Relaxed structures from a DFT study of Cl on O's site in amorphous InGaZnO4 (cooled at 3 K/ps)

They can include metastable forms and reference structures, such as a clean host or a free molecule. Learned potentials proposed many of the starting structures, and made any amorphous part.

A periodic cell (1 Cl, 24 Ga, 24 In, 95 O and 24 Zn atoms, charge +1), relaxed in r2SCAN:
168
Lattice="12.8984 0 0 0 12.8984 0 0 0 12.8984" pbc="T T T"
Zn 5.858 8.408 0.076
O 9.726 11.893 0.126
O 1.333 2.92 0.245
Zn 3.416 6.606 0.219
Ga 7.907 12.129 0.306
O 11.261 1.365 0.373
O 5.016 2.411 0.403
O 7.691 4.215 0.382
O 12.66 7.068 0.413
Zn 7.908 6.264 0.5
O 11.508 4.058 0.627
O 5.896 12.198 0.58
Ga 10.896 7.633 0.798
Zn 5.723 4.236 1.039
O 7.962 0.96 1.075
O 9.689 6.363 1.132
O 4.771 9.62 1.144
O 7.654 10.564 1.419
Ga 0.861 12.248 1.352
O 6.469 7.093 1.469
In 12.618 2.422 1.568
O 4.051 5.168 1.566
O 12.066 11.518 1.563
Zn 10.591 12.866 1.633
In 2.726 3.603 1.688
O 2.641 7.641 1.679
In 5.929 1.045 1.793
Zn 2.947 9.525 1.823
In 8.473 2.792 1.873
O 1.067 5.059 1.867
O 2.266 11.299 1.982
Ga 5.914 10.634 2.106
Zn 10.755 5.031 2.176
O 10.748 8.819 2.227
Cl 3.485 1.272 2.438
In 0.683 7.236 2.368
Zn 9.02 9.744 2.37
O 0.606 0.799 2.483
O 6.495 3.002 2.65
Zn 3.523 6.498 3.028
O 10.174 1.256 3.139
O 5.301 12.095 3.134
O 9.45 3.99 3.178
O 11.773 6.429 3.172
O 12.161 3.5 3.314
O 0.57 9.123 3.263
In 11.802 10.391 3.282
In 6.751 7.55 3.432
Zn 3.351 11.845 3.467
O 2.058 3.334 3.694
O 6.169 9.55 3.741
O 9.805 11.16 3.697
Ga 0.713 4.612 3.771
O 8.753 8.326 3.811
O 7.177 0.883 3.945
Ga 10.53 7.559 3.968
O 1.755 6.262 4.071
O 3.277 9.845 4.106
Zn 8.941 0.033 4.181
Zn 0.759 0.317 4.307
Ga 11.048 2.422 4.315
O 4.764 6.994 4.339
Ga 6.368 2.559 4.519
O 7.089 5.774 4.464
O 4.859 3.729 4.707
Ga 6.092 12.479 4.822
O 12.82 11.45 4.901
O 2.593 0.092 5.017
In 3.333 2.261 4.965
In 8.764 4.772 5.034
Ga 4.86 9.619 5.039
In 1.418 9.744 5.037
Ga 5.392 5.446 5.134
O 11.092 9.009 5.127
O 12.387 1.432 5.347
In 9.029 9.905 5.341
O 10.152 6.345 5.393
O 7.627 11.554 5.44
O 5.23 1.231 5.607
O 10.398 3.449 5.725
O 0.261 4.831 5.721
O 7.494 3.217 5.83
O 4.884 11.388 5.758
Ga 1.38 6.374 5.876
O 9.591 0.571 6.058
O 0.687 8.065 6.207
In 11.477 12.505 6.229
Zn 11.336 5.09 6.392
Zn 0.505 2.801 6.45
Ga 3.324 12.046 6.487
Zn 9.122 2.304 6.695
O 2.397 2.83 6.686
O 8.034 8.642 6.665
O 5.119 8.839 6.669
Ga 11.935 8.754 6.789
O 2.236 10.586 6.819
O 5.349 5.494 6.973
O 2.763 6.13 6.98
Zn 9.11 7.135 6.986
O 10.147 10.923 7.018
In 8.276 12.2 7.315
O 8.553 5.359 7.356
Ga 5.278 1.266 7.541
In 6.797 4.182 7.793
In 4.333 7.244 7.778
O 10.793 7.804 7.827
Ga 6.643 9.098 7.764
O 3.825 0.177 7.9
In 3.365 4.229 7.898
O 6.927 0.727 8.078
O 12.486 2.602 8.14
O 5.077 2.988 8.122
O 12.677 9.785 8.171
O 12.162 12.562 8.157
O 8.604 2.9 8.405
O 11.416 5.153 8.395
Ga 1.621 9.886 8.427
O 7.135 10.708 8.474
O 1.529 4.689 8.937
O 5.994 7.845 8.944
O 2.689 8.379 9.031
In 11.036 10.994 9.048
Ga 12.594 1.091 9.19
Ga 12.759 4.068 9.183
In 9.312 4.721 9.297
Ga 11.399 6.861 9.277
O 9.152 12.493 9.291
O 4.002 5.731 9.479
Zn 2.965 12.864 9.622
In 8.139 1.407 9.801
O 7.212 4.951 9.849
In 1.964 6.506 9.823
O 2.281 10.972 9.789
O 1.334 0.934 9.965
Ga 8.059 11.079 10.009
O 0.037 7.275 10.137
O 9.896 6.502 10.238
O 9.438 9.914 10.297
O 11.345 1.341 10.516
In 5.948 6.572 10.594
O 6.56 2.199 10.917
O 3.341 2.727 10.936
In 3.41 9.309 10.942
O 9.039 3.255 10.973
O 12.342 4.165 10.951
Zn 9.109 8.068 11.049
O 11.948 11.219 10.956
O 4.332 0.159 11.066
Zn 3.734 4.547 11.156
O 5.248 10.117 11.156
Zn 1.021 11.19 11.322
O 7.322 12.079 11.343
Ga 7.182 3.874 11.469
Zn 1.745 1.744 11.647
Ga 4.838 1.883 11.551
Ga 5.453 11.783 11.728
In 10.869 2.923 11.836
O 2.181 5.701 11.819
O 7.428 7.537 11.843
O 4.401 7.584 11.776
Zn 0.005 8.351 11.786
Zn 11.85 0.069 11.902
O 5.53 4.868 11.893
O 1.58 9.417 11.984
O 10.84 8.597 12.13
Zn 10.497 10.463 12.105
O 0.95 12.784 12.482
In 0.359 5.024 12.699

A periodic cell (1 Cl, 24 Ga, 24 In, 95 O and 24 Zn atoms, charge +1), relaxed in HSE06:
168
Lattice="12.8984 0 0 0 12.8984 0 0 0 12.8984" pbc="T T T"
Zn 5.83 8.429 0.056
O 9.731 11.876 0.149
Zn 3.376 6.606 0.211
O 1.319 2.923 0.264
Ga 7.918 12.118 0.327
O 11.253 1.377 0.369
O 5.098 2.351 0.38
O 7.663 4.23 0.351
O 12.65 7.067 0.423
Zn 7.894 6.287 0.486
O 11.506 4.053 0.611
O 5.907 12.191 0.598
Ga 10.891 7.645 0.81
Zn 5.675 4.195 0.988
O 7.986 0.951 1.112
O 9.681 6.375 1.11
O 4.768 9.629 1.176
Ga 0.864 12.258 1.374
O 4.018 5.142 1.542
O 6.486 7.146 1.464
O 7.656 10.574 1.452
In 12.596 2.422 1.565
O 12.076 11.535 1.609
Zn 10.595 12.877 1.636
In 2.666 3.622 1.721
O 2.617 7.642 1.684
In 5.947 1.023 1.805
In 8.415 2.831 1.82
O 1.037 5.067 1.873
Zn 2.959 9.527 1.864
O 2.259 11.306 2.009
Zn 10.739 5.038 2.148
Ga 5.918 10.636 2.124
O 10.743 8.824 2.24
Cl 3.51 1.325 2.439
In 0.665 7.245 2.377
Zn 9.016 9.756 2.411
O 0.625 0.826 2.482
O 6.479 2.981 2.649
Zn 3.504 6.486 3.017
O 9.421 3.985 3.118
O 5.308 12.107 3.145
O 10.235 1.204 3.191
O 11.753 6.438 3.159
O 12.156 3.489 3.312
O 0.554 9.121 3.286
In 11.796 10.391 3.298
In 6.744 7.559 3.426
Zn 3.36 11.867 3.471
O 2.045 3.354 3.717
O 9.809 11.142 3.74
Ga 0.686 4.619 3.781
O 8.746 8.332 3.835
O 6.158 9.548 3.756
O 7.188 0.88 3.97
Ga 10.521 7.566 3.973
O 1.732 6.262 4.065
O 3.273 9.857 4.127
Zn 8.957 0.036 4.205
Zn 0.752 0.317 4.306
Ga 11.086 2.389 4.331
O 4.77 6.97 4.306
Ga 6.369 2.553 4.516
O 7.102 5.793 4.459
O 4.869 3.732 4.704
Ga 6.102 12.483 4.834
O 12.81 11.453 4.914
O 2.597 0.112 5.011
In 3.342 2.28 4.955
In 8.768 4.76 4.975
In 1.416 9.759 5.039
Ga 5.41 5.446 5.12
O 11.089 8.997 5.146
Ga 4.859 9.639 5.053
O 12.408 1.428 5.378
O 10.137 6.324 5.371
In 9.036 9.905 5.37
O 7.626 11.547 5.465
O 5.226 1.241 5.599
O 10.387 3.445 5.689
O 0.25 4.847 5.725
O 7.496 3.241 5.806
O 4.88 11.403 5.761
Ga 1.382 6.38 5.869
O 9.598 0.565 6.092
O 0.707 8.076 6.201
In 11.478 12.506 6.246
Zn 11.314 5.077 6.396
Zn 0.532 2.805 6.467
Ga 3.32 12.066 6.48
Zn 9.109 2.317 6.672
O 2.425 2.85 6.674
O 8.051 8.654 6.699
O 5.125 8.841 6.67
Ga 11.954 8.74 6.789
O 2.231 10.606 6.816
O 5.359 5.512 6.957
O 2.778 6.137 6.954
Zn 9.115 7.127 6.965
O 10.147 10.934 7.041
In 8.273 12.197 7.327
O 8.558 5.359 7.359
Ga 5.275 1.287 7.528
In 6.802 4.206 7.772
In 4.334 7.246 7.769
O 10.828 7.757 7.798
Ga 6.643 9.098 7.775
O 3.825 0.195 7.889
In 3.375 4.252 7.875
O 6.923 0.735 8.05
O 5.086 3.012 8.095
O 12.534 2.592 8.16
O 12.683 9.781 8.166
O 12.155 12.563 8.166
O 8.596 2.919 8.387
O 11.41 5.121 8.403
Ga 1.629 9.886 8.418
O 7.14 10.704 8.492
O 1.53 4.703 8.914
O 5.973 7.845 8.944
O 2.681 8.37 9.026
In 11.053 10.989 9.043
Ga 12.622 1.08 9.2
Ga 12.771 4.066 9.19
In 9.296 4.731 9.292
Ga 11.405 6.833 9.265
O 9.124 12.523 9.302
O 3.988 5.729 9.463
Zn 2.991 12.846 9.621
In 8.131 1.435 9.754
O 7.204 4.959 9.836
In 1.961 6.5 9.817
O 2.291 10.957 9.782
O 1.35 0.898 9.988
Ga 8.075 11.088 10.014
O 0.036 7.255 10.126
O 9.895 6.504 10.214
O 9.459 9.926 10.277
O 11.383 1.353 10.524
In 5.935 6.571 10.591
O 6.576 2.199 10.882
In 3.39 9.29 10.932
O 11.949 11.229 10.946
O 3.357 2.696 10.976
O 9.053 3.271 10.956
O 12.357 4.165 10.955
Zn 9.115 8.066 11.04
O 4.371 0.13 11.056
Zn 3.716 4.529 11.132
O 5.211 10.086 11.218
Zn 1.022 11.188 11.315
Ga 7.174 3.877 11.44
O 7.324 12.007 11.384
Ga 4.868 1.851 11.54
Zn 1.761 1.721 11.674
In 10.877 2.927 11.818
O 2.161 5.689 11.806
O 7.419 7.534 11.812
O 4.381 7.568 11.769
Zn 12.89 8.327 11.778
Ga 5.46 11.752 11.757
Zn 11.864 0.076 11.908
O 5.514 4.853 11.86
O 1.564 9.403 11.949
O 10.828 8.599 12.141
Zn 10.5 10.47 12.082
O 0.952 12.769 12.501
In 0.348 5.024 12.704

A periodic cell (1 Cl, 24 Ga, 24 In, 95 O and 24 Zn atoms, charge -1), relaxed in r2SCAN:
168
Lattice="12.8984 0 0 0 12.8984 0 0 0 12.8984" pbc="T T T"
O 9.738 11.992 0.05
Ga 7.872 12.246 0.158
O 11.338 1.337 0.338
O 1.431 2.949 0.281
Zn 5.883 8.131 0.262
O 4.89 2.513 0.38
O 7.691 4.155 0.444
O 12.698 7.114 0.421
O 11.577 4.058 0.582
Zn 7.995 6.152 0.57
O 5.874 12.239 0.553
Ga 10.927 7.654 0.783
O 7.902 1.007 1.044
Zn 5.754 4.365 1.079
O 9.784 6.322 1.117
Ga 0.797 12.145 1.144
O 5.003 9.56 1.197
Zn 3.07 9.804 1.312
O 7.745 10.717 1.422
In 12.7 2.403 1.54
O 6.554 6.9 1.622
O 2.653 7.859 1.636
O 11.988 11.51 1.619
In 5.873 1.111 1.732
In 2.831 3.628 1.694
O 4.136 5.151 1.731
Zn 10.605 12.878 1.658
In 8.477 2.76 1.941
O 1.12 5.105 1.875
O 2.08 11.231 2.139
Zn 10.822 5.003 2.186
O 10.758 8.82 2.215
Ga 6.051 10.642 2.184
O 0.611 0.717 2.353
Cl 3.477 1.219 2.437
In 0.734 7.282 2.388
Zn 9.065 9.784 2.35
O 6.485 2.967 2.696
Zn 3.61 6.627 2.885
O 10.142 1.291 3.117
O 9.47 4.004 3.194
O 11.815 6.422 3.172
O 5.315 12.064 3.167
O 12.178 3.508 3.271
In 11.816 10.391 3.321
O 0.497 9.066 3.385
In 6.794 7.532 3.542
Zn 3.346 11.782 3.454
O 2.042 3.296 3.676
Ga 0.751 4.637 3.75
O 9.811 11.166 3.722
O 8.788 8.326 3.793
O 6.26 9.563 3.81
O 7.201 0.862 3.998
Ga 10.56 7.538 3.961
O 1.788 6.289 4.052
Zn 8.956 0.026 4.222
Zn 0.784 0.272 4.184
O 3.314 9.884 4.216
Ga 11.067 2.432 4.299
O 4.782 7.01 4.324
Ga 6.362 2.531 4.562
O 7.091 5.758 4.582
O 4.872 3.727 4.774
O 12.843 11.466 4.908
Ga 6.109 12.474 4.86
O 2.594 0.129 5.006
In 3.325 2.283 4.99
In 8.762 4.707 5.066
O 11.092 8.982 5.126
In 1.448 9.739 5.06
Ga 4.902 9.659 5.071
Ga 5.344 5.468 5.182
O 12.442 1.447 5.284
In 9.06 9.902 5.338
O 10.156 6.291 5.361
O 7.645 11.532 5.501
O 5.215 1.226 5.623
O 0.277 4.841 5.711
O 10.418 3.395 5.76
O 4.911 11.415 5.844
O 7.518 3.146 5.869
Ga 1.417 6.39 5.863
O 9.644 0.551 6.049
In 11.54 12.539 6.228
O 0.702 8.064 6.255
Zn 0.536 2.776 6.429
Zn 11.351 5.064 6.388
Ga 3.301 12.08 6.472
O 8.082 8.61 6.649
O 5.184 8.798 6.64
O 2.417 2.877 6.722
Zn 9.141 2.236 6.787
O 2.918 6.088 6.788
Ga 11.932 8.788 6.8
O 2.174 10.673 6.841
Zn 9.096 7.062 6.94
O 5.427 5.528 7.028
O 10.267 10.875 6.981
O 8.599 5.272 7.35
In 8.293 12.123 7.393
Ga 5.246 1.259 7.559
O 10.799 7.72 7.736
Ga 6.684 9.073 7.726
In 6.801 4.126 7.807
In 4.328 7.271 7.782
O 3.738 0.227 7.91
In 3.367 4.293 7.96
O 6.85 0.628 8.102
O 5.054 2.99 8.11
O 12.363 12.604 8.122
O 12.736 2.585 8.233
O 12.639 9.774 8.221
O 11.38 5.032 8.439
O 8.538 2.775 8.5
Ga 1.569 9.978 8.451
O 7.106 10.676 8.461
O 1.525 4.974 8.851
O 2.754 8.492 8.858
O 6.002 7.914 8.979
In 11.022 11.188 9
O 9.377 12.591 9.084
Ga 12.87 4.142 9.175
Ga 11.296 6.804 9.214
Ga 12.632 1.078 9.284
In 9.288 4.621 9.304
O 3.991 5.862 9.507
Zn 2.94 0.014 9.64
O 7.195 4.938 9.831
In 8.032 1.155 9.864
In 1.946 6.744 9.945
O 2.183 11.026 9.858
O 9.784 6.483 10.16
O 12.769 7.037 10.174
O 1.26 0.802 10.334
Ga 7.242 10.78 10.302
O 11.265 1.296 10.484
In 5.968 6.578 10.577
O 3.405 2.929 10.696
O 8.778 9.829 10.666
In 3.563 9.435 10.764
O 6.553 2.259 10.926
O 5.5 10.441 10.913
O 11.749 11.125 10.931
O 12.77 3.797 10.989
O 4.227 0.286 11.105
O 9.125 3.407 11.07
Zn 8.987 7.964 11.06
Zn 3.818 4.704 11.241
O 7.491 12.396 11.205
Zn 1.656 2.395 11.347
Ga 4.804 1.992 11.502
Ga 7.233 3.889 11.489
O 1.802 8.392 11.477
Zn 12.774 8.351 11.649
O 4.516 7.745 11.737
Zn 1.395 11.727 11.664
In 10.957 2.893 11.812
O 2.214 5.642 11.848
O 5.602 4.913 11.929
Zn 11.363 12.797 11.853
O 7.401 7.356 11.966
Zn 10.17 10.4 11.958
O 10.813 8.579 12.087
Ga 4.792 11.719 12.08
O 3.184 10.814 12.377
In 0.407 5.064 12.751
Zn 2.915 7.223 12.769

A periodic cell (1 Cl, 24 Ga, 24 In, 95 O and 24 Zn atoms, charge -1), relaxed in HSE06:
168
Lattice="12.8984 0 0 0 12.8984 0 0 0 12.8984" pbc="T T T"
O 9.74 11.984 0.048
Ga 7.878 12.237 0.158
O 11.311 1.361 0.336
O 1.421 2.957 0.309
Zn 5.881 8.14 0.252
O 4.972 2.431 0.36
O 7.661 4.142 0.441
O 12.693 7.109 0.433
O 5.88 12.219 0.544
O 11.585 4.064 0.577
Zn 7.969 6.139 0.594
Ga 10.923 7.656 0.794
Zn 5.701 4.264 1.018
O 7.918 0.973 1.092
O 9.773 6.33 1.109
O 4.995 9.576 1.189
Ga 0.793 12.161 1.16
Zn 3.064 9.81 1.313
O 7.745 10.712 1.426
In 12.67 2.407 1.537
O 6.574 6.965 1.638
O 2.641 7.851 1.629
In 5.878 1.066 1.738
O 4.126 5.105 1.722
O 11.993 11.533 1.661
Zn 10.6 12.889 1.653
In 2.756 3.66 1.761
In 8.438 2.765 1.928
O 1.095 5.114 1.889
O 2.101 11.261 2.135
Zn 10.805 5.008 2.173
O 10.751 8.816 2.228
Ga 6.051 10.643 2.176
O 0.618 0.747 2.348
In 0.727 7.294 2.397
Zn 9.054 9.789 2.384
Cl 3.491 1.283 2.454
O 6.475 2.907 2.71
Zn 3.622 6.617 2.856
O 10.171 1.275 3.148
O 9.433 4.008 3.156
O 11.81 6.428 3.169
O 5.337 12.089 3.158
O 12.162 3.506 3.272
In 11.806 10.387 3.329
O 0.499 9.083 3.379
Zn 3.361 11.809 3.456
In 6.792 7.543 3.559
O 2.01 3.319 3.723
O 9.814 11.151 3.749
Ga 0.708 4.657 3.769
O 8.783 8.336 3.819
O 6.237 9.566 3.803
O 1.771 6.294 4.046
Ga 10.554 7.541 3.964
O 7.231 0.851 4.067
Zn 8.985 0.027 4.246
Zn 0.78 0.284 4.18
O 3.314 9.911 4.229
Ga 11.087 2.414 4.315
O 4.785 6.985 4.304
Ga 6.363 2.512 4.575
O 7.103 5.782 4.605
O 4.882 3.725 4.768
O 12.834 11.475 4.907
Ga 6.129 12.467 4.87
O 2.597 0.146 4.998
In 3.332 2.301 4.987
In 8.759 4.695 5.037
In 1.45 9.765 5.046
O 11.099 8.976 5.13
Ga 4.901 9.676 5.077
Ga 5.358 5.46 5.174
O 12.454 1.451 5.304
O 10.139 6.273 5.336
In 9.08 9.895 5.362
O 7.646 11.497 5.526
O 5.204 1.232 5.62
O 10.405 3.393 5.742
O 0.263 4.87 5.721
O 4.91 11.428 5.837
O 7.514 3.162 5.869
Ga 1.42 6.409 5.853
O 9.656 0.544 6.08
O 0.728 8.093 6.23
In 11.547 12.545 6.232
Zn 0.557 2.784 6.446
Zn 11.329 5.063 6.398
Ga 3.301 12.096 6.46
O 5.2 8.794 6.63
O 2.44 2.902 6.713
O 8.114 8.615 6.685
Zn 9.132 2.245 6.791
O 2.903 6.118 6.803
Ga 11.959 8.786 6.792
O 2.176 10.689 6.83
Zn 9.11 7.048 6.93
O 5.405 5.517 7.021
O 10.281 10.88 6.988
O 8.605 5.258 7.348
In 8.292 12.104 7.397
Ga 5.239 1.272 7.547
O 10.861 7.66 7.683
Ga 6.692 9.063 7.73
In 6.803 4.137 7.804
In 4.331 7.279 7.777
O 3.734 0.241 7.896
In 3.382 4.32 7.934
O 6.839 0.613 8.073
O 5.06 3 8.102
O 12.357 12.63 8.12
O 12.651 9.784 8.204
O 12.775 2.589 8.251
Ga 1.582 9.979 8.437
O 8.532 2.77 8.518
O 11.384 5.007 8.456
O 7.106 10.664 8.471
O 1.546 4.966 8.864
O 2.758 8.493 8.856
O 6.001 7.893 8.965
In 11.037 11.214 8.981
O 9.362 12.579 9.081
Ga 12.887 4.144 9.191
Ga 11.305 6.788 9.196
Ga 12.647 1.087 9.297
In 9.28 4.633 9.298
O 3.988 5.867 9.499
Zn 2.954 0.004 9.635
In 7.995 1.121 9.824
O 7.187 4.943 9.815
O 2.193 11.019 9.846
In 1.949 6.742 9.937
O 9.768 6.515 10.095
O 12.775 7.031 10.152
O 1.273 0.798 10.34
Ga 7.226 10.769 10.31
O 11.279 1.315 10.488
In 5.954 6.569 10.573
O 3.425 2.898 10.738
O 8.731 9.805 10.707
In 3.551 9.431 10.762
O 6.59 2.258 10.901
O 5.484 10.428 10.905
O 11.711 11.138 10.906
O 12.774 3.806 11
O 4.261 0.266 11.084
O 9.161 3.513 11.092
Zn 8.972 7.942 11.074
Zn 3.8 4.693 11.217
O 7.489 12.386 11.205
Zn 1.681 2.372 11.386
Ga 4.846 1.963 11.488
Ga 7.247 3.895 11.469
O 1.797 8.383 11.457
Zn 12.764 8.313 11.648
O 4.511 7.746 11.728
Zn 1.405 11.739 11.668
In 10.964 2.913 11.803
O 2.201 5.641 11.843
Zn 11.325 12.809 11.846
O 5.593 4.886 11.899
Zn 10.157 10.391 11.928
O 7.382 7.317 11.958
O 10.809 8.571 12.099
Ga 4.793 11.702 12.076
O 3.181 10.81 12.364
In 0.409 5.062 12.759
Zn 2.901 7.228 12.751

A periodic cell (24 Ga, 24 In, 96 O and 24 Zn atoms), relaxed in r2SCAN:
168
Lattice="12.8984 0 0 0 12.8984 0 0 0 12.8984" pbc="T T T"
O 1.382 2.949 0.153
Zn 5.869 8.08 0.214
O 9.742 11.903 0.18
Ga 7.912 12.247 0.199
O 11.47 1.251 0.315
Zn 8.1 6.211 0.448
O 12.682 7.106 0.393
O 7.726 4.21 0.463
O 11.522 3.988 0.615
O 5.879 12.176 0.572
O 4.423 2.054 0.682
Ga 10.941 7.677 0.822
O 7.861 1.045 1.018
O 9.786 6.361 1.201
Zn 5.916 4.802 1.274
O 5.103 9.414 1.326
Zn 3.19 9.718 1.31
Ga 0.944 12.236 1.327
In 12.732 2.388 1.52
In 2.941 3.445 1.518
O 7.747 10.778 1.515
O 6.558 6.774 1.572
O 2.638 7.828 1.599
Zn 10.637 12.877 1.599
O 4.114 5.069 1.744
In 5.893 1.041 1.831
O 1.141 5.032 1.815
O 12.153 11.654 1.784
In 8.47 2.775 1.94
O 2.353 11.303 1.975
Zn 10.854 4.997 2.193
O 10.776 8.887 2.217
Ga 6.037 10.698 2.175
O 1.003 0.883 2.358
In 0.733 7.233 2.371
Zn 9.105 9.866 2.373
O 6.451 2.992 2.673
Zn 3.601 6.572 2.832
O 10.156 1.284 3.068
O 11.791 6.466 3.143
O 5.256 12.218 3.125
O 9.544 3.937 3.23
O 12.281 3.463 3.276
O 0.549 9.075 3.328
In 11.84 10.392 3.362
O 2.255 3.15 3.525
In 6.801 7.591 3.466
Zn 3.348 11.794 3.49
Ga 0.926 4.509 3.659
O 8.786 8.366 3.796
O 6.278 9.636 3.826
O 9.855 11.184 3.789
O 7.207 0.89 3.943
O 1.85 6.207 4.001
Ga 10.551 7.571 3.956
Zn 8.978 0.048 4.211
Zn 0.801 0.356 4.191
Ga 11.026 2.483 4.241
O 3.328 9.881 4.162
O 4.807 7.04 4.255
O 7.123 5.752 4.423
Ga 6.4 2.574 4.554
O 4.915 3.762 4.827
O 2.686 0.189 4.914
O 0.021 11.499 4.886
Ga 6.126 12.513 4.858
In 1.47 9.7 5.035
In 3.386 2.323 5.066
In 8.78 4.753 5.071
Ga 5.409 5.519 5.14
O 11.119 8.997 5.13
Ga 4.897 9.643 5.056
O 12.407 1.441 5.236
O 10.168 6.333 5.372
In 9.04 9.919 5.381
O 7.657 11.603 5.495
O 5.27 1.255 5.635
O 0.327 4.779 5.627
O 10.444 3.434 5.742
Ga 1.456 6.31 5.812
O 4.917 11.424 5.772
O 7.556 3.177 5.854
O 9.644 0.601 6.039
O 0.736 7.984 6.21
In 11.522 12.522 6.174
Zn 11.401 5.085 6.325
Zn 0.455 2.788 6.393
Ga 3.329 12.096 6.432
O 8.002 8.604 6.65
O 2.342 2.831 6.726
O 5.117 8.822 6.659
Zn 9.21 2.291 6.802
O 2.938 5.963 6.773
Ga 11.974 8.739 6.786
O 2.238 10.65 6.771
O 5.595 5.664 6.968
Zn 9.082 7.092 6.958
O 10.214 10.921 6.979
O 8.582 5.306 7.377
In 8.3 12.217 7.394
Ga 5.264 1.267 7.593
In 4.328 7.196 7.731
Ga 6.621 9.108 7.744
In 6.801 4.141 7.779
O 10.741 7.826 7.763
O 3.765 0.222 7.871
In 3.269 4.2 8.031
O 12.498 2.649 8.124
O 5.03 3.026 8.067
O 12.706 9.792 8.124
O 12.331 12.586 8.065
O 6.852 0.676 8.196
O 11.338 5.112 8.349
Ga 1.626 9.921 8.371
O 7.112 10.72 8.416
O 8.52 2.807 8.487
O 2.75 8.382 8.824
O 1.447 4.891 8.865
In 10.987 11.196 8.997
Ga 12.649 1.117 9.132
O 5.816 8.045 9.076
O 9.355 12.625 9.12
Ga 12.735 4.136 9.157
Ga 11.248 6.824 9.186
In 9.27 4.61 9.34
O 3.97 5.78 9.487
Zn 2.941 12.838 9.625
O 2.436 10.91 9.709
In 1.876 6.702 9.843
O 1.413 1.075 9.895
O 7.165 4.884 9.886
In 8.06 1.236 9.965
O 12.759 7.172 10.061
O 9.767 6.47 10.184
Ga 7.4 10.876 10.239
O 11.464 1.217 10.517
In 3.918 9.347 10.503
O 8.925 9.884 10.528
In 5.935 6.514 10.56
O 3.436 2.945 10.94
O 12.404 4.053 10.946
O 5.702 10.436 10.9
O 11.813 10.985 10.874
Zn 9.002 8.029 11.035
O 4.217 0.211 11.107
O 9.041 3.193 11.053
O 6.466 2.199 11.156
O 7.563 12.433 11.246
Zn 1.738 2.085 11.411
Zn 3.749 4.768 11.351
O 1.618 8.754 11.494
Ga 7.158 3.853 11.566
Zn 12.625 8.403 11.581
Zn 1.577 10.789 11.571
Ga 4.727 1.884 11.691
O 4.463 7.689 11.706
In 10.923 2.778 11.821
O 2.111 5.789 11.775
Zn 12.013 12.744 11.801
O 7.385 7.383 11.908
Zn 10.221 10.483 11.936
O 5.566 4.909 12.029
Ga 4.863 11.662 12.043
O 10.72 8.582 12.127
O 3.427 10.526 12.3
O 0.944 12.383 12.406
Zn 2.699 7.458 12.637
In 0.335 5.039 12.704
